Relaxed structures: Im-3m Nb(111) on C2/m TiO(001)

4 cells of Nb(111) on 4 of TiO(001), with [1-21] along [010]; the film is strained by +2.3% and −0.3% in the plane and −1.5% along its normal. The learned potential PET-MAD placed the film on the substrate, for up to three pairs of terminations. DFT then relaxed up to 6 Å on each side of the interface, with the rest of the substrate held and the rest of the film rigid, and the same atoms of each slab alone.

The interface (52 Nb, 60 O and 60 Ti atoms), relaxed in r2SCAN+rVV10:
172
Lattice="-8.2565 0 0 0 -9.2906 0 0 0 40.96" pbc="T T F"
O -4.135 -8.909 6.558
O -0.007 -8.909 6.558
O -6.199 -4.263 6.558
O -2.071 -4.263 6.558
Ti -8.255 -7.242 7.304
Ti -4.127 -7.242 7.304
Ti -6.191 -2.597 7.304
Ti -2.062 -2.597 7.304
O -6.195 -7.092 7.395
O -2.067 -7.092 7.395
O -4.131 -2.447 7.395
O -0.003 -2.447 7.395
Ti -6.193 -5.199 8.115
Ti -2.065 -5.199 8.115
Ti -4.129 -0.554 8.115
Ti -0.001 -0.554 8.115
O -4.129 -5.37 8.27
O -0.001 -5.37 8.27
O -6.194 -0.725 8.27
O -2.065 -0.725 8.27
Ti -6.199 -8.133 9.174
Ti -2.071 -8.133 9.174
Ti -4.135 -3.488 9.174
Ti -0.007 -3.488 9.174
Ti -4.128 -6.444 10.107
Ti 0.001 -6.444 10.107
O -6.193 -6.289 10.056
O -2.065 -6.289 10.056
Ti -6.192 -1.799 10.107
Ti -2.063 -1.799 10.107
O -4.129 -1.644 10.056
O -0.001 -1.644 10.056
O -6.193 -9.175 11.009
O -2.065 -9.175 11.009
Ti -8.255 -9.073 10.975
Ti -4.127 -9.073 10.975
O -4.129 -4.53 11.009
O -0.001 -4.53 11.009
Ti -6.191 -4.428 10.975
Ti -2.063 -4.428 10.975
O -4.128 -7.256 11.917
O 0 -7.256 11.917
O -6.192 -2.611 11.917
O -2.064 -2.611 11.917
Ti -4.128 -5.472 12.902
Ti 0 -5.472 12.902
O -6.192 -5.329 12.854
O -2.064 -5.329 12.854
Ti -6.192 -0.827 12.902
Ti -2.064 -0.827 12.902
O -4.128 -0.683 12.854
O 0 -0.683 12.854
Ti -4.128 -8.035 13.742
Ti 0 -8.035 13.742
Ti -6.192 -3.389 13.742
Ti -2.064 -3.389 13.742
O -6.192 -8.269 13.839
O -2.064 -8.269 13.839
O -4.128 -3.623 13.839
O 0 -3.623 13.839
Ti -6.192 -6.386 14.697
Ti -2.064 -6.386 14.697
Ti -4.128 -1.741 14.697
Ti 0 -1.741 14.697
O -4.128 -9.149 15.555
O 0 -9.149 15.555
O -6.192 -4.503 15.555
O -2.064 -4.503 15.555
Ti -4.128 -4.737 15.652
Ti 0 -4.737 15.652
Ti -6.192 -0.092 15.652
Ti -2.064 -0.092 15.652
O -6.192 -7.443 16.54
O -2.064 -7.443 16.54
Ti -4.128 -7.299 16.491
Ti 0 -7.299 16.491
O -4.128 -2.798 16.54
O 0 -2.798 16.54
Ti -6.192 -2.654 16.491
Ti -2.064 -2.654 16.491
O -4.141 -5.525 17.481
O -0.001 -5.531 17.48
O -6.184 -0.865 17.467
O -2.062 -0.857 17.459
O -8.24 -8.235 18.364
O -4.122 -8.215 18.412
Ti -4.137 -3.733 18.435
Ti -0.003 -3.732 18.439
O -6.212 -3.614 18.389
O -2.057 -3.596 18.383
Ti -6.172 -8.353 18.47
Ti -2.063 -8.345 18.453
Ti -8.255 -6.346 19.308
Ti -4.124 -6.295 19.331
O -8.247 -1.884 19.344
O -4.126 -1.847 19.314
Ti -6.186 -1.687 19.258
Ti -2.066 -1.663 19.258
O -6.195 -6.514 19.409
O -2.066 -6.49 19.352
Ti -8.219 -0.009 20.127
Ti -4.115 -9.276 20.235
Ti -6.289 -4.661 20.222
Ti -2.02 -4.649 20.219
O -2.053 -2.769 21.006
O -4.101 -7.359 21.146
Ti -4.157 -3.019 21.091
O -6.255 -2.819 21.111
Ti -2.038 -7.614 21.158
O -8.219 -7.542 21.181
Ti -6.115 -7.579 21.289
Ti -0.07 -2.883 21.319
O -4.083 -1.109 21.927
O -8.222 -0.964 21.899
O -6.198 -5.666 22.124
O -2.11 -5.581 22.093
Ti -2.021 -0.953 22.113
Ti -6.092 -1.089 22.165
Ti -0.104 -5.837 22.278
Ti -4.18 -5.288 22.261
Nb -7.97 -8.64 23.277
Nb -6.732 -3.896 23.322
Nb -2.995 -7.036 23.678
Nb -3.77 -2.347 23.738
Nb -1.875 -4.366 24.125
Nb -6.063 -6.609 24.227
Nb -2.03 -9.134 24.71
Nb -6.207 -1.718 24.75
Nb -0.492 -6.479 25.249
Nb -0.642 -2.019 25.212
Nb -4.787 -8.867 25.338
Nb -4.676 -4.443 25.279
Nb -7.529 -8.793 26.218
Nb -7.441 -4.219 26.213
Nb -3.28 -6.641 26.285
Nb -3.358 -2.042 26.325
Nb -6.091 -6.54 27.19
Nb -1.914 -4.279 27.186
Nb -1.953 -8.897 27.332
Nb -6.123 -1.939 27.335
Nb -4.72 -8.88 28.218
Nb -0.558 -6.522 28.171
Nb -4.693 -4.302 28.181
Nb -0.581 -1.941 28.181
Nb -7.458 -8.893 29.104
Nb -3.33 -6.57 29.104
Nb -7.458 -4.248 29.104
Nb -3.33 -1.925 29.104
Nb -1.966 -8.893 30.039
Nb -6.094 -6.57 30.039
Nb -1.966 -4.247 30.039
Nb -6.094 -1.924 30.039
Nb -4.729 -8.892 30.981
Nb -0.6 -6.569 30.981
Nb -4.729 -4.246 30.981
Nb -0.6 -1.924 30.981
Nb -7.484 -8.889 31.883
Nb -3.355 -6.567 31.883
Nb -7.484 -4.244 31.883
Nb -3.355 -1.921 31.883
Nb -1.978 -8.891 32.934
Nb -6.106 -6.568 32.934
Nb -1.978 -4.245 32.934
Nb -6.106 -1.923 32.934
Nb -4.738 -8.893 33.727
Nb -0.61 -6.57 33.727
Nb -4.738 -4.248 33.727
Nb -0.61 -1.925 33.727
Nb -7.497 -8.887 34.409
Nb -3.369 -6.564 34.409
Nb -7.497 -4.242 34.409
Nb -3.369 -1.919 34.409

The strained slab of Im-3m Nb(111) alone (52 Nb atoms), relaxed in r2SCAN+rVV10:
52
Lattice="-8.2565 0 0 0 -9.2906 0 0 0 24" pbc="T T F"
Nb -7.473 -8.878 6.702
Nb -3.345 -6.555 6.702
Nb -7.473 -4.233 6.702
Nb -3.345 -1.91 6.702
Nb -1.986 -8.878 7.399
Nb -6.114 -6.555 7.399
Nb -1.986 -4.233 7.399
Nb -6.114 -1.91 7.399
Nb -4.758 -8.878 8.172
Nb -0.629 -6.556 8.172
Nb -4.758 -4.233 8.172
Nb -0.629 -1.91 8.172
Nb -7.498 -8.879 9.235
Nb -3.37 -6.556 9.235
Nb -7.498 -4.233 9.235
Nb -3.37 -1.911 9.235
Nb -1.994 -8.879 10.13
Nb -6.123 -6.556 10.13
Nb -1.994 -4.234 10.13
Nb -6.123 -1.911 10.13
Nb -4.749 -8.88 11.066
Nb -0.62 -6.557 11.066
Nb -4.749 -4.234 11.066
Nb -0.62 -1.912 11.066
Nb -7.489 -8.88 12
Nb -3.361 -6.557 12
Nb -7.489 -4.235 12
Nb -3.361 -1.912 12
Nb -1.996 -8.879 12.935
Nb -6.124 -6.557 12.935
Nb -1.996 -4.234 12.935
Nb -6.124 -1.911 12.935
Nb -4.759 -8.879 13.877
Nb -0.631 -6.556 13.877
Nb -4.759 -4.233 13.877
Nb -0.631 -1.911 13.877
Nb -7.514 -8.876 14.779
Nb -3.386 -6.554 14.779
Nb -7.514 -4.231 14.779
Nb -3.386 -1.908 14.779
Nb -2.009 -8.878 15.829
Nb -6.137 -6.555 15.829
Nb -2.009 -4.232 15.829
Nb -6.137 -1.91 15.829
Nb -4.769 -8.88 16.622
Nb -0.641 -6.557 16.622
Nb -4.769 -4.235 16.622
Nb -0.641 -1.912 16.622
Nb -7.528 -8.874 17.304
Nb -3.4 -6.551 17.304
Nb -7.528 -4.229 17.304
Nb -3.4 -1.906 17.304

The interface (52 Nb, 60 O and 60 Ti atoms), relaxed in r2SCAN+rVV10:
172
Lattice="-8.2565 0 0 0 -9.2906 0 0 0 40.96" pbc="T T F"
O -6.194 -8.901 6.766
O -2.065 -8.901 6.766
O -4.13 -4.256 6.766
O -0.001 -4.256 6.766
Ti -4.129 -8.905 6.956
Ti 0 -8.905 6.956
Ti -6.193 -4.26 6.956
Ti -2.064 -4.26 6.956
O -4.13 -7.088 7.709
O -0.002 -7.088 7.709
O -6.194 -2.443 7.709
O -2.066 -2.443 7.709
Ti -6.193 -7.128 7.803
Ti -2.065 -7.128 7.803
Ti -4.129 -2.483 7.803
Ti -0.001 -2.483 7.803
Ti -4.136 -5.262 8.627
Ti -0.008 -5.262 8.627
Ti -6.2 -0.617 8.627
Ti -2.072 -0.617 8.627
O -6.196 -8.059 9.624
Ti -4.131 -8.142 9.582
O -2.068 -8.059 9.624
Ti -0.003 -8.142 9.582
Ti -6.195 -3.497 9.582
Ti -2.067 -3.497 9.582
O -4.132 -3.414 9.624
O -0.004 -3.414 9.624
O -4.131 -6.253 10.522
O -0.003 -6.253 10.522
Ti -6.194 -6.163 10.494
Ti -2.066 -6.163 10.494
O -6.195 -1.607 10.522
O -2.067 -1.607 10.522
Ti -4.13 -1.517 10.494
Ti -0.002 -1.517 10.494
O -4.134 -8.991 11.424
O -0.005 -8.991 11.424
O -6.198 -4.346 11.424
O -2.069 -4.346 11.424
Ti -4.128 -7.213 12.408
Ti 0 -7.213 12.408
O -6.192 -7.069 12.359
O -2.064 -7.069 12.359
Ti -6.192 -2.568 12.408
Ti -2.064 -2.568 12.408
O -4.128 -2.424 12.359
O 0 -2.424 12.359
Ti -6.192 -5.13 13.248
Ti -2.064 -5.13 13.248
Ti -4.128 -0.485 13.248
Ti 0 -0.485 13.248
O -4.128 -5.364 13.345
O 0 -5.364 13.345
O -6.192 -0.719 13.345
O -2.064 -0.719 13.345
Ti -6.192 -8.127 14.203
Ti -2.064 -8.127 14.203
Ti -4.128 -3.481 14.203
Ti 0 -3.481 14.203
O -6.192 -6.244 15.06
O -2.064 -6.244 15.06
O -4.128 -1.599 15.06
O 0 -1.599 15.06
Ti -4.128 -6.478 15.158
Ti 0 -6.478 15.158
Ti -6.192 -1.833 15.158
Ti -2.064 -1.833 15.158
O -6.192 -9.184 16.046
O -2.064 -9.184 16.046
Ti -4.128 -9.04 15.997
Ti 0 -9.04 15.997
O -4.128 -4.539 16.046
O 0 -4.539 16.046
Ti -6.192 -4.395 15.997
Ti -2.064 -4.395 15.997
O -4.128 -7.256 16.982
O 0 -7.256 16.982
O -6.192 -2.611 16.982
O -2.064 -2.611 16.982
Ti -0.006 -5.466 17.932
O -6.187 -5.318 17.881
O -2.076 -5.332 17.897
O -8.251 -0.684 17.915
O -4.127 -0.694 17.921
Ti -4.127 -5.459 17.958
Ti -6.183 -0.827 17.959
Ti -2.065 -0.829 17.968
Ti -8.242 -8.028 18.788
Ti -4.119 -8.049 18.791
Ti -6.206 -3.394 18.815
Ti -2.078 -3.402 18.799
O -6.184 -8.286 18.915
O -2.05 -8.281 18.889
O -4.149 -3.607 18.896
O -0.008 -3.629 18.864
Ti -6.155 -6.389 19.662
Ti -2.061 -6.401 19.719
Ti -0.014 -1.775 19.724
Ti -4.152 -1.748 19.773
O -8.236 -9.139 20.522
O -4.097 -9.156 20.586
Ti -0.026 -4.852 20.575
O -6.201 -4.584 20.629
O -2.07 -4.522 20.602
Ti -4.104 -4.696 20.695
Ti -2.033 -0.088 20.726
Ti -6.165 -0.119 20.769
O -6.132 -7.389 21.503
O -2.023 -7.42 21.529
O -0.078 -2.984 21.481
Ti -8.204 -7.431 21.657
O -4.181 -2.781 21.722
Ti -2.15 -2.644 21.656
Ti -4.062 -7.481 21.801
Ti -6.313 -2.935 21.831
O -6.755 -1.064 22.336
O -8.011 -5.62 22.425
O -4.112 -5.533 22.406
O -1.605 -1.015 22.52
Nb -5.968 -5.89 23.201
Nb -1.78 -8.484 23.413
Nb -0.693 -3.919 23.452
Nb -4.976 -1.151 23.459
Nb -3.917 -3.769 23.972
Nb -7.979 -1.304 24.074
Nb -4.186 -8.197 24.509
Nb -0.081 -6.231 24.51
Nb -6.626 -3.61 25.044
Nb -2.547 -1.565 25.103
Nb -6.848 -8.36 25.158
Nb -2.624 -6.006 25.244
Nb -1.322 -8.469 26.142
Nb -5.425 -5.938 26.055
Nb -1.183 -3.713 26.13
Nb -5.31 -1.381 26.095
Nb -3.977 -3.702 27.01
Nb -8.071 -1.423 27.025
Nb -4.04 -8.376 27.158
Nb -8.138 -6.032 27.18
Nb -6.735 -8.365 28.041
Nb -6.703 -3.689 28.023
Nb -2.601 -1.436 28.008
Nb -2.631 -6.016 28.053
Nb -1.224 -8.355 28.939
Nb -5.352 -6.032 28.939
Nb -1.224 -3.709 28.939
Nb -5.352 -1.387 28.939
Nb -3.987 -8.354 29.873
Nb -8.115 -6.032 29.873
Nb -3.987 -3.709 29.873
Nb -8.115 -1.386 29.873
Nb -6.75 -8.354 30.815
Nb -2.622 -6.031 30.815
Nb -6.75 -3.708 30.815
Nb -2.622 -1.386 30.815
Nb -1.248 -8.351 31.717
Nb -5.377 -6.029 31.717
Nb -1.248 -3.706 31.717
Nb -5.377 -1.383 31.717
Nb -3.999 -8.352 32.768
Nb -8.128 -6.03 32.768
Nb -3.999 -3.707 32.768
Nb -8.128 -1.384 32.768
Nb -6.76 -8.355 33.561
Nb -2.632 -6.032 33.561
Nb -6.76 -3.71 33.561
Nb -2.632 -1.387 33.561
Nb -1.263 -8.349 34.243
Nb -5.391 -6.026 34.243
Nb -1.263 -3.703 34.243
Nb -5.391 -1.381 34.243

The slab of C2/m TiO(001) alone (60 O and 60 Ti atoms), relaxed in r2SCAN+rVV10:
120
Lattice="-8.2565 0 0 0 -9.2906 0 0 0 28.8" pbc="T T F"
O -6.194 -8.901 6.61
O -2.065 -8.901 6.61
O -4.13 -4.256 6.61
O -0.001 -4.256 6.61
Ti -4.129 -8.905 6.8
Ti 0 -8.905 6.8
Ti -6.193 -4.26 6.8
Ti -2.064 -4.26 6.8
Ti -6.193 -7.128 7.648
O -4.13 -7.088 7.553
Ti -2.065 -7.128 7.648
O -0.002 -7.088 7.553
Ti -4.129 -2.483 7.648
Ti -0.001 -2.483 7.648
O -6.194 -2.443 7.553
O -2.066 -2.443 7.553
Ti -4.136 -5.262 8.471
Ti -0.008 -5.262 8.471
Ti -6.2 -0.617 8.471
Ti -2.072 -0.617 8.471
Ti -4.131 -8.142 9.426
Ti -0.003 -8.142 9.426
Ti -6.195 -3.497 9.426
Ti -2.067 -3.497 9.426
O -6.196 -8.059 9.469
O -2.068 -8.059 9.469
O -4.132 -3.414 9.469
O -0.004 -3.414 9.469
Ti -6.194 -6.163 10.338
Ti -2.066 -6.163 10.338
Ti -4.13 -1.517 10.338
Ti -0.002 -1.517 10.338
O -4.131 -6.253 10.366
O -0.003 -6.253 10.366
O -6.195 -1.607 10.366
O -2.067 -1.607 10.366
O -4.134 -8.991 11.268
O -0.005 -8.991 11.268
O -6.198 -4.346 11.268
O -2.069 -4.346 11.268
O -6.192 -7.069 12.204
O -2.064 -7.069 12.204
O -4.128 -2.424 12.204
O 0 -2.424 12.204
Ti -4.128 -7.213 12.252
Ti 0 -7.213 12.252
Ti -6.192 -2.568 12.252
Ti -2.064 -2.568 12.252
Ti -6.192 -5.13 13.092
Ti -2.064 -5.13 13.092
Ti -4.128 -0.485 13.092
Ti 0 -0.485 13.092
O -4.128 -5.364 13.189
O 0 -5.364 13.189
O -6.192 -0.719 13.189
O -2.064 -0.719 13.189
Ti -6.192 -8.127 14.047
Ti -2.064 -8.127 14.047
Ti -4.128 -3.481 14.047
Ti 0 -3.481 14.047
O -6.192 -6.244 14.905
O -2.064 -6.244 14.905
O -4.128 -1.599 14.905
O 0 -1.599 14.905
Ti -4.128 -6.478 15.002
Ti 0 -6.478 15.002
Ti -6.192 -1.833 15.002
Ti -2.064 -1.833 15.002
Ti -4.128 -9.04 15.841
Ti 0 -9.04 15.841
Ti -6.192 -4.395 15.841
Ti -2.064 -4.395 15.841
O -6.192 -9.184 15.89
O -2.064 -9.184 15.89
O -4.128 -4.539 15.89
O 0 -4.539 15.89
O -4.128 -7.256 16.826
O 0 -7.256 16.826
O -6.192 -2.611 16.826
O -2.064 -2.611 16.826
Ti -4.128 -5.478 17.785
Ti 0 -5.478 17.785
O -6.192 -5.321 17.757
O -2.064 -5.321 17.757
Ti -6.192 -0.833 17.785
Ti -2.064 -0.833 17.785
O -4.128 -0.676 17.757
O 0 -0.676 17.757
O -6.192 -8.302 18.727
O -2.064 -8.302 18.727
Ti -4.128 -8.039 18.66
Ti 0 -8.039 18.66
O -4.128 -3.657 18.727
O 0 -3.657 18.727
Ti -6.192 -3.393 18.66
Ti -2.064 -3.393 18.66
Ti -6.192 -6.43 19.575
Ti -2.064 -6.43 19.575
Ti -4.128 -1.785 19.575
Ti 0 -1.785 19.575
O -4.128 -9.188 20.442
O 0 -9.188 20.442
O -6.192 -4.543 20.441
O -2.064 -4.543 20.441
Ti -4.128 -4.731 20.619
Ti 0 -4.731 20.619
Ti -6.192 -0.086 20.619
Ti -2.064 -0.086 20.619
O -6.192 -7.512 21.374
O -2.064 -7.512 21.374
O -4.128 -2.867 21.374
O 0 -2.867 21.374
Ti -4.128 -7.425 21.452
Ti 0 -7.425 21.452
Ti -6.192 -2.78 21.451
Ti -2.064 -2.78 21.451
O -4.128 -5.721 22.116
O 0 -5.721 22.116
O -6.192 -1.076 22.116
O -2.064 -1.076 22.116
